Relaxed structures: I4/mmm In(110) on Aea2 Si2CN4(100)

3 cells of In(110) on 1 of Si2CN4(100), with [001] along [001]; the film is strained by +2.4% and −0.7% in the plane and −1.5% along its normal. The learned potential PET-MAD placed the film on the substrate, for up to three pairs of terminations. DFT then relaxed up to 6 Å on each side of the interface, with the rest of the substrate held and the rest of the film rigid, and the same atoms of each slab alone.

The interface (C7In15N28Si14), relaxed in r2SCAN+rVV10:
64
Lattice="4.8351 0 0 2.4176 6.9684 0 0 0 43.2" pbc="T T F"
N 4.102 2.68 7.205
N 1.886 0.836 7.631
Si 2.612 2.332 7.699
N 4.683 5.425 7.692
C 4.548 6.603 7.662
Si 4.814 3.79 8.222
N 1.663 3.497 8.498
N 4.098 3.741 9.837
Si 2.419 4.102 9.956
N 2.147 5.763 10.139
C 7.036 6.93 10.438
N 4.607 1.131 10.725
Si 4.84 2.788 11.064
N 1.672 3.189 11.224
N 4.098 3.167 12.575
Si 2.423 2.816 12.73
N 2.144 1.196 13.114
C 2.175 0 13.255
N 4.561 5.772 13.396
Si 4.841 4.153 13.781
N 1.681 3.801 13.935
N 4.098 3.801 15.299
Si 2.423 4.153 15.453
N 2.144 5.772 15.837
C 4.593 0 15.979
N 4.561 1.196 16.12
Si 4.841 2.816 16.504
N 1.681 3.167 16.659
N 4.098 3.167 18.022
Si 2.423 2.816 18.176
N 2.144 1.196 18.561
C 2.175 0 18.702
N 4.561 5.772 18.843
Si 4.841 4.153 19.228
N 1.681 3.801 19.382
N 4.09 3.82 20.746
Si 2.422 4.207 20.886
N 2.206 5.859 21.156
C 4.633 0.066 21.402
N 4.588 1.244 21.647
Si 4.832 2.881 21.98
N 1.662 3.291 22.137
N 4.073 3.262 23.497
Si 2.407 2.876 23.642
C 2.459 0.031 23.803
N 5.159 5.825 23.773
N 2.156 1.199 23.87
Si 4.915 4.323 24.602
N 1.626 3.643 24.973
In 3.078 4.886 26.375
In 1.467 2.139 26.793
In 3.907 0.322 26.858
In 1.616 4.54 29.017
In 4.25 6.648 29.132
In 4.042 2.453 29.157
In 3.742 0.116 31.576
In 1.325 2.439 31.576
In 3.742 4.761 31.576
In 1.324 0.11 33.871
In 3.742 2.433 33.871
In 6.159 4.755 33.871
In 3.741 0.113 36.19
In 1.324 2.436 36.19
In 3.741 4.759 36.19

The strained slab of I4/mmm In(110) alone (In15), relaxed in r2SCAN+rVV10:
15
Lattice="4.8351 0 0 2.4176 6.9684 0 0 0 22.4" pbc="T T F"
In 1.331 2.156 6.552
In 3.748 4.479 6.552
In 6.166 6.801 6.552
In 3.748 2.155 8.846
In 6.166 4.478 8.846
In 3.748 6.801 8.846
In 1.332 2.154 11.2
In 3.749 4.477 11.2
In 6.167 6.8 11.2
In 3.749 2.148 13.495
In 6.167 4.471 13.495
In 3.749 6.794 13.495
In 1.331 2.152 15.814
In 3.749 4.475 15.814
In 6.166 6.797 15.814
